Relaxed structures from a DFT study of these cases:
- (cyclopentadienyl)tris(dimethylamido)hafnium adsorbed on a full inhibitor layer of CF3COOH (bound by CF3COOH → C2O2F3* + ½ H2; 6.1 per nm²) on bare Cu(111)
- the reaction [C2F3O2]* + HfCp(NMe2)3 → NMe2* + [C2F3O2]Hf(C5H5)(NMe2)2* (HfCp(NMe2)3 = (cyclopentadienyl)tris(dimethylamido)hafnium) at a full inhibitor layer of CF3COOH (bound by CF3COOH → C2O2F3* + ½ H2; 6.1 per nm²) on bare Cu(111)
- the reaction HfCp(NMe2)3 → C11H22HfN3* + H* (by C-H scission; HfCp(NMe2)3 = (cyclopentadienyl)tris(dimethylamido)hafnium) at a full inhibitor layer of CF3COOH (bound by CF3COOH → C2O2F3* + ½ H2; 6.1 per nm²) on bare Cu(111)
- the reaction HfCp(NMe2)3 → Hf(C5H5)(NMe2)2* + NMe2* (HfCp(NMe2)3 = (cyclopentadienyl)tris(dimethylamido)hafnium) at a full inhibitor layer of CF3COOH (bound by CF3COOH → C2O2F3* + ½ H2; 6.1 per nm²) on bare Cu(111)
- (cyclopentadienyl)tris(dimethylamido)hafnium adsorbed on a full inhibitor layer of CF3COOH (bound by CF3COOH → C2O2F3* + ½ H2; 6.1 per nm²), less one molecule per cell, on bare Cu(111)
- the reaction HfCp(NMe2)3 → C11H22HfN3* + H* (by C-H scission; HfCp(NMe2)3 = (cyclopentadienyl)tris(dimethylamido)hafnium) at a full inhibitor layer of CF3COOH (bound by CF3COOH → C2O2F3* + ½ H2; 6.1 per nm²), less one molecule per cell, on bare Cu(111)
- the reaction HfCp(NMe2)3 → Hf(C5H5)(NMe2)2* + NMe2* (HfCp(NMe2)3 = (cyclopentadienyl)tris(dimethylamido)hafnium) at a full inhibitor layer of CF3COOH (bound by CF3COOH → C2O2F3* + ½ H2; 6.1 per nm²), less one molecule per cell, on bare Cu(111)
- the reaction [C2F3O2]* + HfCp(NMe2)3 → NMe2* + [C2F3O2]Hf(C5H5)(NMe2)2* (HfCp(NMe2)3 = (cyclopentadienyl)tris(dimethylamido)hafnium) at a full inhibitor layer of CF3COOH (bound by CF3COOH → C2O2F3* + ½ H2; 6.1 per nm²), less one molecule per cell, on bare Cu(111)

They can include metastable forms and reference structures, such as a clean host or a free molecule. Learned potentials proposed many of the starting structures, and made any amorphous part.

A slab (C29Cu108F27H23HfN3O18), relaxed in r2SCAN+rVV10 with the first 54 atoms held:
209
Lattice="13.0813 0 0 -6.5407 11.3288 0 0 0 32.5" pbc="T T F"
Cu 2.907 0 6
Cu 7.267 0 6
Cu 11.628 0 6
Cu 0.727 1.259 6
Cu 5.087 1.259 6
Cu 9.448 1.259 6
Cu -1.454 2.518 6
Cu 2.907 2.518 6
Cu 7.267 2.518 6
Cu 0.727 3.776 6
Cu 5.087 3.776 6
Cu 9.448 3.776 6
Cu -1.454 5.035 6
Cu 2.907 5.035 6
Cu 7.267 5.035 6
Cu -3.634 6.294 6
Cu 0.727 6.294 6
Cu 5.087 6.294 6
Cu -1.454 7.553 6
Cu 2.907 7.553 6
Cu 7.267 7.553 6
Cu -3.634 8.811 6
Cu 0.727 8.811 6
Cu 5.087 8.811 6
Cu -5.814 10.07 6
Cu -1.453 10.07 6
Cu 2.907 10.07 6
Cu 1.454 0 8.056
Cu 5.814 0 8.056
Cu 10.174 0 8.056
Cu -0.727 1.259 8.056
Cu 3.634 1.259 8.056
Cu 7.994 1.259 8.056
Cu 1.454 2.518 8.056
Cu 5.814 2.518 8.056
Cu 10.174 2.518 8.056
Cu -0.727 3.776 8.056
Cu 3.634 3.776 8.056
Cu 7.994 3.776 8.056
Cu -2.907 5.035 8.056
Cu 1.454 5.035 8.056
Cu 5.814 5.035 8.056
Cu -0.727 6.294 8.056
Cu 3.634 6.294 8.056
Cu 7.994 6.294 8.056
Cu -2.907 7.553 8.056
Cu 1.454 7.553 8.056
Cu 5.814 7.553 8.056
Cu -5.087 8.811 8.056
Cu -0.727 8.811 8.056
Cu 3.634 8.811 8.056
Cu -2.907 10.07 8.056
Cu 1.454 10.07 8.056
Cu 5.814 10.07 8.056
Cu 6.534 1.243 10.125
Cu 2.15 1.262 10.119
Cu 10.888 1.257 10.097
Cu -0.005 2.495 10.127
Cu 4.347 2.484 10.096
Cu 8.693 2.476 10.121
Cu 2.175 3.761 10.131
Cu 6.547 3.761 10.093
Cu 10.884 3.755 10.068
Cu -0.002 5.012 10.12
Cu 4.345 5.037 10.092
Cu 8.697 5.045 10.116
Cu -2.186 6.253 10.098
Cu 6.523 6.268 10.091
Cu -4.34 7.534 10.105
Cu 0.008 7.536 10.093
Cu 4.319 7.536 10.094
Cu -2.185 8.817 10.098
Cu 6.523 8.803 10.092
Cu -4.384 10.024 10.117
Cu 4.345 10.035 10.094
Cu -0.001 10.058 10.123
Cu -2.198 11.313 10.069
Cu 2.176 11.309 10.135
Cu 6.548 11.308 10.097
Cu 2.16 6.269 10.16
Cu 2.161 8.805 10.162
Cu 5.078 3.756 12.036
Cu 9.386 3.769 12.044
Cu -1.482 7.531 12.036
Cu 7.303 7.531 12.039
Cu -3.694 11.294 12.045
Cu 5.08 11.305 12.039
Cu 5.051 1.221 12.116
Cu 11.591 2.512 12.118
Cu 0.76 3.74 12.145
Cu -1.504 4.993 12.117
Cu 5.087 6.29 12.107
Cu 5.091 8.774 12.109
Cu -1.502 10.071 12.119
Cu 0.764 11.32 12.149
Cu 0.677 1.212 12.194
Cu 9.459 1.287 12.18
Cu 2.916 2.447 12.168
Cu 7.215 2.517 12.185
Cu 2.937 5.007 12.173
Cu 7.232 5.05 12.176
Cu 0.66 6.257 12.174
Cu 9.455 6.264 12.189
Cu 2.836 7.533 12.169
Cu -3.622 8.798 12.189
Cu 0.661 8.805 12.177
Cu 7.237 10.011 12.187
Cu 2.94 10.057 12.181
O -1.597 3.766 13.849
O 5.207 7.536 13.833
O -1.588 11.312 13.85
O 7.174 0.009 14.149
O 9.733 1.22 14.149
O 3.179 2.515 14.133
O 0.624 3.727 14.143
O 3.37 4.762 14.094
O 0.309 6.408 14.13
O 0.311 8.656 14.134
O 3.409 10.306 14.102
O 0.472 0.994 14.166
O 6.968 2.744 14.154
O 7.115 4.991 14.164
O -3.434 6.401 14.161
O 2.99 7.537 14.178
O -3.402 8.656 14.161
O 7.168 10.077 14.177
C -0.537 3.75 14.559
C 4.162 7.537 14.566
C -0.529 11.319 14.562
C 9.856 0.093 14.671
C 3.29 3.642 14.658
C 7.155 3.86 14.693
C -3.522 7.53 14.697
C 0.305 7.531 14.68
C -5.882 11.207 14.71
C -0.79 3.753 16.078
F 8.997 3.824 16.08
C 4.465 7.538 16.076
F 7.756 7.525 16.147
C -0.789 11.303 16.08
C 9.989 0.036 16.209
C 3.449 3.689 16.19
C 7.657 3.812 16.153
C -3.981 7.532 16.171
C 0.219 7.527 16.223
C -5.424 11.257 16.188
F -4.082 11.255 16.177
F 5.032 1.045 16.428
F -1.509 2.677 16.414
F -1.491 4.839 16.418
F 5.197 6.458 16.381
F 5.174 8.623 16.393
F -1.483 10.211 16.406
F 11.3 0.008 16.521
F 4.779 3.711 16.454
F -1.082 7.525 16.577
F 2.918 4.795 16.705
F 0.788 6.446 16.744
F 2.889 10.265 16.705
F 0.706 1.031 16.808
F 9.446 1.092 16.805
F 2.925 2.639 16.8
F 7.283 2.701 16.789
F 0.34 3.74 16.773
F -3.573 6.454 16.839
F 3.362 7.52 16.816
F -3.58 8.609 16.839
F 0.789 8.604 16.751
F 0.341 11.314 16.781
F 7.263 4.856 16.881
F -5.84 10.204 16.889
H 9.802 3.283 18.296
H 4.929 5.235 18.443
H 7.108 8.014 18.45
H 5.657 2.685 18.808
H 9.608 4.947 18.852
H 5.617 7.362 19.134
H 8.529 1.533 19.244
C 9.703 3.913 19.185
C 4.956 4.717 19.389
H -3.799 7.34 19.41
C 6.623 7.696 19.379
C 5.345 3.371 19.582
H 10.642 3.818 19.753
N 8.566 3.507 19.988
N 7.374 6.646 20.033
H 6.546 8.584 20.024
C 8.575 2.075 20.198
C 8.734 7.082 20.324
H 9.496 1.756 20.709
Hf 7.097 4.765 20.711
C 4.624 5.266 20.651
H 7.728 1.755 20.808
H 4.299 6.278 20.836
H 9.3 6.299 20.844
C 5.268 3.095 20.969
H -4.348 7.966 20.979
H 5.495 2.151 21.444
C 4.816 4.264 21.629
H 4.657 4.371 22.691
N 7.666 4.983 22.695
H 7.075 6.985 22.846
H 8.277 2.988 22.895
C 8.071 3.866 23.51
C 7.4 6.161 23.483
H 8.297 6.486 24.032
H 8.988 4.096 24.074
H 6.617 5.978 24.237
H 7.3 3.596 24.251

A slab (C29Cu108F27H23HfN3O18), relaxed in r2SCAN+rVV10 with the first 54 atoms held:
209
Lattice="13.0813 0 0 -6.5407 11.3288 0 0 0 32.5" pbc="T T F"
Cu 2.907 0 6
Cu 7.267 0 6
Cu 11.628 0 6
Cu 0.727 1.259 6
Cu 5.087 1.259 6
Cu 9.448 1.259 6
Cu -1.454 2.518 6
Cu 2.907 2.518 6
Cu 7.267 2.518 6
Cu 0.727 3.776 6
Cu 5.087 3.776 6
Cu 9.448 3.776 6
Cu -1.454 5.035 6
Cu 2.907 5.035 6
Cu 7.267 5.035 6
Cu -3.634 6.294 6
Cu 0.727 6.294 6
Cu 5.087 6.294 6
Cu -1.454 7.553 6
Cu 2.907 7.553 6
Cu 7.267 7.553 6
Cu -3.634 8.811 6
Cu 0.727 8.811 6
Cu 5.087 8.811 6
Cu -5.814 10.07 6
Cu -1.453 10.07 6
Cu 2.907 10.07 6
Cu 1.454 0 8.056
Cu 5.814 0 8.056
Cu 10.174 0 8.056
Cu -0.727 1.259 8.056
Cu 3.634 1.259 8.056
Cu 7.994 1.259 8.056
Cu 1.454 2.518 8.056
Cu 5.814 2.518 8.056
Cu 10.174 2.518 8.056
Cu -0.727 3.776 8.056
Cu 3.634 3.776 8.056
Cu 7.994 3.776 8.056
Cu -2.907 5.035 8.056
Cu 1.454 5.035 8.056
Cu 5.814 5.035 8.056
Cu -0.727 6.294 8.056
Cu 3.634 6.294 8.056
Cu 7.994 6.294 8.056
Cu -2.907 7.553 8.056
Cu 1.454 7.553 8.056
Cu 5.814 7.553 8.056
Cu -5.087 8.811 8.056
Cu -0.727 8.811 8.056
Cu 3.634 8.811 8.056
Cu -2.907 10.07 8.056
Cu 1.454 10.07 8.056
Cu 5.814 10.07 8.056
Cu 6.533 1.243 10.126
Cu 10.898 1.245 10.111
Cu 2.146 1.26 10.12
Cu -0.004 2.495 10.127
Cu 4.346 2.48 10.097
Cu 8.691 2.487 10.106
Cu 2.176 3.76 10.133
Cu 6.545 3.764 10.091
Cu 10.886 3.753 10.066
Cu 0 5.011 10.121
Cu 4.343 5.034 10.093
Cu 8.696 5.05 10.112
Cu -2.184 6.252 10.098
Cu 6.522 6.269 10.09
Cu -4.336 7.537 10.105
Cu 0.008 7.533 10.093
Cu 4.32 7.532 10.088
Cu -2.183 8.818 10.1
Cu 2.158 8.8 10.149
Cu 6.53 8.801 10.088
Cu -4.383 10.027 10.114
Cu 4.356 10.036 10.093
Cu -0.001 10.056 10.123
Cu -2.197 11.313 10.071
Cu 2.176 11.315 10.121
Cu 6.528 11.305 10.128
Cu 2.163 6.269 10.164
Cu 5.074 3.753 12.035
Cu 9.386 3.781 12.036
Cu -1.474 7.53 12.036
Cu 7.313 7.523 12.039
Cu -3.69 11.295 12.044
Cu 5.055 1.217 12.124
Cu 9.432 1.322 12.145
Cu 11.588 2.514 12.113
Cu 0.763 3.736 12.146
Cu -1.496 4.993 12.12
Cu 5.086 6.276 12.109
Cu 5.107 8.741 12.088
Cu 2.918 10.042 12.136
Cu -1.495 10.072 12.123
Cu 0.779 11.315 12.148
Cu 5.053 11.279 12.12
Cu 0.67 1.206 12.198
Cu 2.917 2.449 12.169
Cu 7.206 2.52 12.177
Cu 2.936 5.016 12.18
Cu 7.234 5.048 12.176
Cu 0.671 6.256 12.176
Cu 9.462 6.265 12.186
Cu 2.846 7.551 12.175
Cu -3.611 8.797 12.192
Cu 0.665 8.802 12.18
Cu 7.251 10 12.181
O 5.239 7.535 13.838
O -1.592 3.761 13.854
O 4.009 10.621 13.906
O -1.535 11.32 13.856
O 9.667 1.345 14.145
O 3.208 2.547 14.124
O 6.943 2.731 14.148
O 0.629 3.704 14.144
O 3.33 4.801 14.115
O 0.38 6.388 14.138
O 0.292 8.634 14.142
O 0.467 0.973 14.171
O 7.142 4.974 14.165
O -3.411 6.387 14.157
O 3.029 7.68 14.193
O -3.369 8.641 14.165
O 7.223 10.061 14.166
O 0.689 11.303 14.156
C 10.078 0.265 14.583
C -0.532 3.73 14.561
C 4.202 7.585 14.575
C -0.476 11.304 14.568
C 3.29 3.671 14.662
C 7.162 3.84 14.689
C -3.494 7.515 14.696
C 0.331 7.51 14.688
C -5.855 11.188 14.706
C 10.065 0.016 16.103
C -0.782 3.713 16.08
C 7.677 3.782 16.145
F 9.017 3.798 16.062
C 4.505 7.521 16.084
F 7.785 7.503 16.148
C -0.747 11.28 16.085
C 3.463 3.688 16.194
C -3.952 7.511 16.172
C 0.241 7.499 16.23
C -5.391 11.235 16.182
F -4.049 11.245 16.166
F 5.215 6.417 16.349
F 5.072 1.022 16.432
F -1.498 2.627 16.402
F 4.795 3.701 16.446
F -1.485 4.791 16.439
F 5.235 8.579 16.443
F -1.45 10.188 16.396
F 2.908 10.191 16.368
F 4.789 11.252 16.544
F -1.06 7.496 16.582
F 2.936 4.78 16.737
F 0.809 6.415 16.748
F 0.732 1.004 16.808
F 9.459 0.987 16.773
F 2.944 2.624 16.784
F 7.313 2.666 16.776
F 0.348 3.693 16.774
F -3.545 6.428 16.835
F 3.401 7.498 16.825
F -3.55 8.584 16.845
F 0.811 8.573 16.766
F 0.374 11.282 16.799
F 7.286 4.82 16.882
F -5.795 10.176 16.881
H 9.764 3.155 18.29
H 4.941 5.283 18.461
H 7.207 7.969 18.477
H 5.591 2.708 18.792
H 9.616 4.826 18.841
C 9.679 3.791 19.177
H 5.699 7.378 19.177
H 8.484 1.437 19.256
C 4.954 4.753 19.4
H -3.718 7.198 19.404
C 6.721 7.67 19.411
C 5.301 3.393 19.575
H 10.612 3.668 19.749
N 8.526 3.42 19.974
N 7.435 6.589 20.055
H 6.687 8.559 20.057
C 8.503 1.992 20.204
C 8.817 6.969 20.327
Hf 7.096 4.715 20.718
C 4.641 5.295 20.671
H 7.628 1.694 20.785
H 9.397 1.666 20.756
H 9.357 6.164 20.843
H 4.352 6.315 20.874
C 5.215 3.1 20.958
H -4.22 7.854 20.977
H 5.412 2.143 21.419
C 4.802 4.274 21.635
H 4.646 4.371 22.699
N 7.666 4.884 22.707
H 8.061 2.832 22.897
H 7.271 6.932 22.874
C 7.945 3.725 23.516
C 7.504 6.073 23.505
H 8.878 3.85 24.087
H 8.419 6.301 24.072
H 7.144 3.533 24.248
H 6.695 5.958 24.245

A slab (C29Cu108F27H23HfN3O18), relaxed in r2SCAN+rVV10 with the first 54 atoms held:
209
Lattice="13.0813 0 0 -6.5407 11.3288 0 0 0 32.5" pbc="T T F"
Cu 2.907 0 6
Cu 7.267 0 6
Cu 11.628 0 6
Cu 0.727 1.259 6
Cu 5.087 1.259 6
Cu 9.448 1.259 6
Cu -1.454 2.518 6
Cu 2.907 2.518 6
Cu 7.267 2.518 6
Cu 0.727 3.776 6
Cu 5.087 3.776 6
Cu 9.448 3.776 6
Cu -1.454 5.035 6
Cu 2.907 5.035 6
Cu 7.267 5.035 6
Cu -3.634 6.294 6
Cu 0.727 6.294 6
Cu 5.087 6.294 6
Cu -1.454 7.553 6
Cu 2.907 7.553 6
Cu 7.267 7.553 6
Cu -3.634 8.811 6
Cu 0.727 8.811 6
Cu 5.087 8.811 6
Cu -5.814 10.07 6
Cu -1.453 10.07 6
Cu 2.907 10.07 6
Cu 1.454 0 8.056
Cu 5.814 0 8.056
Cu 10.174 0 8.056
Cu -0.727 1.259 8.056
Cu 3.634 1.259 8.056
Cu 7.994 1.259 8.056
Cu 1.454 2.518 8.056
Cu 5.814 2.518 8.056
Cu 10.174 2.518 8.056
Cu -0.727 3.776 8.056
Cu 3.634 3.776 8.056
Cu 7.994 3.776 8.056
Cu -2.907 5.035 8.056
Cu 1.454 5.035 8.056
Cu 5.814 5.035 8.056
Cu -0.727 6.294 8.056
Cu 3.634 6.294 8.056
Cu 7.994 6.294 8.056
Cu -2.907 7.553 8.056
Cu 1.454 7.553 8.056
Cu 5.814 7.553 8.056
Cu -5.087 8.811 8.056
Cu -0.727 8.811 8.056
Cu 3.634 8.811 8.056
Cu -2.907 10.07 8.056
Cu 1.454 10.07 8.056
Cu 5.814 10.07 8.056
Cu 6.538 1.232 10.079
Cu 10.882 1.226 10.07
Cu 2.154 1.257 10.098
Cu 0.011 2.505 10.105
Cu 4.339 2.54 10.081
Cu 8.715 2.482 10.074
Cu 2.155 3.778 10.139
Cu 6.486 3.758 10.085
Cu 10.898 3.768 10.059
Cu 0.003 5.027 10.143
Cu 4.342 5.016 10.131
Cu 8.676 5.014 10.07
Cu -2.17 6.271 10.071
Cu 6.515 6.289 10.11
Cu 0.028 7.543 10.107
Cu 8.696 7.542 10.065
Cu -2.164 8.817 10.076
Cu -4.374 10.036 10.094
Cu 4.34 10.019 10.144
Cu 0.007 10.05 10.145
Cu -2.191 11.317 10.063
Cu 6.54 11.297 10.096
Cu 2.188 6.283 10.181
Cu 4.351 7.527 10.165
Cu 2.183 8.799 10.205
Cu 6.526 8.792 10.174
Cu 2.165 11.292 10.17
Cu 5.066 1.303 12.001
Cu 7.255 2.511 12.036
Cu 11.59 2.501 12.022
Cu 9.413 3.771 12.049
Cu 9.436 6.242 12.018
Cu -1.46 7.525 12.042
Cu -3.643 11.307 12.05
Cu 9.461 1.304 12.137
Cu 2.892 2.447 12.083
Cu -1.522 5.012 12.132
Cu 7.278 4.969 12.078
Cu 5.078 6.254 12.148
Cu -3.599 8.763 12.058
Cu -1.492 10.09 12.127
Cu 5.081 11.308 12.064
Cu 7.218 0.044 12.211
Cu 0.669 1.226 12.161
Cu 0.672 3.743 12.213
Cu 2.901 4.988 12.178
Cu 0.698 6.292 12.175
Cu 2.934 7.546 12.247
Cu 7.307 7.495 12.184
Cu 0.698 8.827 12.212
Cu 5.127 8.801 12.244
Cu -5.763 10.042 12.181
Cu 2.91 10.113 12.286
O 5.979 5.148 13.641
O -3.237 8.212 13.926
O 3.201 2.403 14.008
O -1.776 10.623 14.02
O 0.166 0.946 14.094
O 9.563 1.438 14.091
O -1.717 4.649 14.056
O 3.077 4.655 14.107
O 0.516 6.449 14.121
O 7.797 7.3 14.148
O 6.8 0.237 14.185
O 0.314 3.682 14.202
O 3.173 7.545 14.219
O 5.166 8.588 14.236
O 0.483 8.696 14.191
O -5.408 10.248 14.164
O 2.979 10.524 14.275
F 7.028 2.85 14.55
C 3.119 3.512 14.594
C -4.224 7.797 14.582
C -0.839 11.181 14.638
C 9.467 0.359 14.724
C -0.756 4.117 14.668
C 0.485 7.556 14.7
C -5.92 11.266 14.681
C 4.18 8.041 14.773
F 8.508 4.395 14.94
C 6.207 5.042 14.883
C 7.274 3.982 15.236
O 5.639 5.647 15.796
C 5.422 0.089 16.142
C 3.133 3.404 16.127
C -4.065 7.888 16.11
C -1.033 3.927 16.176
C 0.36 7.485 16.238
C -6.047 11.245 16.221
F 4.134 0.368 16.34
C 9.279 0.522 16.254
F 11.224 2.878 16.322
C 4.143 8.01 16.326
F 4.421 3.19 16.521
F 7.234 3.678 16.536
F -3.208 8.843 16.457
F 6.142 1.109 16.627
F 8.825 1.742 16.559
F 2.413 2.381 16.567
F -3.6 6.714 16.572
F -0.932 7.629 16.575
F 6.152 10.301 16.571
F 0.073 1.075 16.71
F 2.711 4.509 16.723
F -1.656 4.991 16.692
F 0.774 6.31 16.712
F 7.85 8.14 16.695
F 1.872 10.965 16.737
F 3.406 6.994 16.778
F 1.054 8.446 16.84
F 3.615 9.139 16.791
F -4.877 10.949 16.795
F 10.448 0.365 16.887
F 0.066 3.701 16.886
F 5.359 7.901 16.89
F -0.821 10.328 16.853
Cu 6.086 5.542 17.716
H 7.566 5.938 18.06
H 9.393 3.905 18.435
H 5.135 2.817 18.743
H 6.833 9.247 18.673
H 3.78 4.518 18.84
H 6.895 3.02 18.874
H -2.479 6.232 18.906
H -3.887 9.49 18.859
C 4.579 5.191 19.132
C 5.937 3.262 19.33
C 9.451 4.4 19.394
N 5.781 4.725 19.449
H 4.334 6.216 19.399
C -2.978 5.626 19.647
H 5.974 8.037 19.625
C 6.834 8.72 19.63
N 8.082 7.997 19.84
H -2.932 8.367 19.833
C -3.877 8.905 19.786
Hf 7.663 6.047 20.103
H 5.924 2.847 20.341
H 6.651 9.447 20.434
C 8.894 3.943 20.615
H -3.91 9.621 20.622
H 8.349 3.024 20.764
C -3.13 5.928 21.023
H -2.757 6.805 21.529
C 9.207 4.885 21.624
H 5.35 4.524 21.802
N 6.452 6.325 21.784
H 7.394 8.147 22.272
C 5.667 5.323 22.471
H 8.922 4.823 22.664
C 6.794 7.367 22.739
H 4.761 5.76 22.916
H 5.888 7.83 23.158
H 6.229 4.859 23.301
H 7.366 6.966 23.594

A slab (C29Cu108F27H23HfN3O18), relaxed in r2SCAN+rVV10 with the first 54 atoms held:
209
Lattice="13.0813 0 0 -6.5407 11.3288 0 0 0 32.5" pbc="T T F"
Cu 2.907 0 6
Cu 7.267 0 6
Cu 11.628 0 6
Cu 0.727 1.259 6
Cu 5.087 1.259 6
Cu 9.448 1.259 6
Cu -1.454 2.518 6
Cu 2.907 2.518 6
Cu 7.267 2.518 6
Cu 0.727 3.776 6
Cu 5.087 3.776 6
Cu 9.448 3.776 6
Cu -1.454 5.035 6
Cu 2.907 5.035 6
Cu 7.267 5.035 6
Cu -3.634 6.294 6
Cu 0.727 6.294 6
Cu 5.087 6.294 6
Cu -1.454 7.553 6
Cu 2.907 7.553 6
Cu 7.267 7.553 6
Cu -3.634 8.811 6
Cu 0.727 8.811 6
Cu 5.087 8.811 6
Cu -5.814 10.07 6
Cu -1.453 10.07 6
Cu 2.907 10.07 6
Cu 1.454 0 8.056
Cu 5.814 0 8.056
Cu 10.174 0 8.056
Cu -0.727 1.259 8.056
Cu 3.634 1.259 8.056
Cu 7.994 1.259 8.056
Cu 1.454 2.518 8.056
Cu 5.814 2.518 8.056
Cu 10.174 2.518 8.056
Cu -0.727 3.776 8.056
Cu 3.634 3.776 8.056
Cu 7.994 3.776 8.056
Cu -2.907 5.035 8.056
Cu 1.454 5.035 8.056
Cu 5.814 5.035 8.056
Cu -0.727 6.294 8.056
Cu 3.634 6.294 8.056
Cu 7.994 6.294 8.056
Cu -2.907 7.553 8.056
Cu 1.454 7.553 8.056
Cu 5.814 7.553 8.056
Cu -5.087 8.811 8.056
Cu -0.727 8.811 8.056
Cu 3.634 8.811 8.056
Cu -2.907 10.07 8.056
Cu 1.454 10.07 8.056
Cu 5.814 10.07 8.056
Cu 6.541 1.228 10.078
Cu 10.898 1.224 10.131
Cu 2.185 1.258 10.069
Cu -0.012 2.513 10.081
Cu 4.357 2.54 10.081
Cu 8.718 2.48 10.071
Cu 2.17 3.772 10.13
Cu 6.491 3.763 10.08
Cu 10.888 3.756 10.057
Cu 0.009 5.016 10.134
Cu 4.343 5.02 10.127
Cu 8.675 5.02 10.063
Cu -2.171 6.265 10.069
Cu 6.514 6.297 10.107
Cu 0.03 7.539 10.105
Cu 8.694 7.549 10.08
Cu -2.177 8.812 10.09
Cu -4.378 10.035 10.106
Cu 0.005 10.044 10.149
Cu -2.184 11.312 10.063
Cu 6.517 11.289 10.096
Cu 2.185 6.281 10.181
Cu 4.346 7.54 10.159
Cu 2.181 8.806 10.2
Cu 6.517 8.791 10.171
Cu 4.346 10.052 10.202
Cu 2.163 11.294 10.165
Cu 0.738 1.249 12.024
Cu 5.075 1.29 12.004
Cu 7.237 2.513 12.032
Cu 9.385 3.778 12.034
Cu 9.448 6.242 12.023
Cu -1.476 7.507 12.043
Cu 9.43 1.305 12.129
Cu 2.933 2.446 12.087
Cu 11.601 2.53 12.081
Cu -1.51 5.022 12.114
Cu 7.276 4.982 12.062
Cu 5.067 6.263 12.138
Cu -3.608 8.755 12.116
Cu -1.504 10.072 12.127
Cu -3.642 11.312 12.055
Cu 7.199 0.031 12.218
Cu 11.671 0.027 12.231
Cu 0.741 3.701 12.187
Cu 2.907 4.992 12.18
Cu 0.677 6.246 12.183
Cu 2.904 7.539 12.226
Cu 7.301 7.507 12.191
Cu 0.676 8.794 12.212
Cu 5.101 8.794 12.241
Cu -5.777 10.063 12.159
Cu 2.884 10.117 12.285
O 5.987 5.149 13.602
O -1.69 3.754 13.801
O 3.327 2.439 14.001
O -3.395 8.379 14.049
O -1.833 10.631 14.004
O 9.427 1.422 14.071
O 3.06 4.676 14.116
O 0.37 6.339 14.137
O -5.621 10.324 14.117
O 6.733 0.258 14.194
O 12.183 0.324 14.189
O 7.693 7.339 14.173
O 3.081 7.545 14.194
O 0.385 8.593 14.172
O 5.069 8.6 14.228
O 0.479 3.421 14.251
O 2.844 10.509 14.264
C 3.162 3.534 14.597
C -0.691 3.64 14.584
C -0.907 11.19 14.636
C 9.341 0.347 14.708
F 7.05 2.903 14.739
F 8.54 4.485 14.715
C 0.367 7.46 14.7
C -4.355 7.857 14.653
C 6.621 11.051 14.691
C 6.218 5.086 14.848
C 4.076 8.053 14.755
C 7.358 4.117 15.226
O 5.575 5.645 15.738
C 5.342 0.069 16.142
C 3.137 3.397 16.13
C -1.081 3.831 16.065
C 9.17 0.519 16.239
F -1.64 5.039 16.206
C 0.266 7.44 16.242
C -4.202 7.786 16.188
C -6.248 11.22 16.215
F 4.055 0.352 16.338
C 4.041 8.028 16.303
F 11.086 2.927 16.422
F 8.715 1.738 16.548
F 2.362 2.394 16.526
F 4.406 3.116 16.536
F 7.499 4.025 16.548
F -3.695 6.578 16.516
F -0.035 1.118 16.618
F -1.02 7.592 16.597
F -4.98 10.992 16.554
F 6.069 1.069 16.657
F -3.391 8.723 16.659
F 1.773 10.96 16.741
F 2.75 4.5 16.752
F 0.704 6.292 16.754
F 3.317 7.001 16.758
F 5.262 7.929 16.843
F 7.703 7.899 16.807
F 0.964 8.432 16.788
F 3.504 9.149 16.775
F -0.917 10.287 16.827
F 10.348 0.369 16.858
F -0.044 3.741 16.888
F 6.071 10.346 16.884
Cu 5.486 5.404 17.625
H 8.62 5.674 18.548
H 5.417 2.574 18.593
H 7.811 3.122 18.678
H 5.023 4.97 18.969
H 6.593 8.79 18.98
H 4.383 7.929 19.23
H 4.2 1.509 19.332
C 5.068 2.144 19.529
C 8.018 3.765 19.518
C 8.461 5.105 19.451
H 7.972 7.954 19.694
H 5.879 1.541 19.94
C 6.949 8.275 19.879
N 6.1 7.151 20.207
C 4.7 7.56 20.212
N 4.756 3.227 20.455
H 4.038 6.725 20.476
Hf 6.207 5.164 20.585
H 6.958 9.011 20.697
H 2.861 2.475 20.765
C 8.644 5.568 20.777
C 7.939 3.398 20.886
H 4.519 8.354 20.949
C 3.606 3.24 20.989
H 8.968 6.554 21.07
H 7.637 2.435 21.269
H 3.362 4.045 21.677
C 8.331 4.51 21.664
N 5.462 5.244 22.52
H 8.368 4.552 22.741
H 5.352 7.341 22.684
H 5.689 3.175 22.883
C 5.312 6.453 23.31
C 5.495 4.105 23.417
H 4.357 6.457 23.856
H 4.544 3.984 23.959
H 6.109 6.538 24.066
H 6.278 4.221 24.183
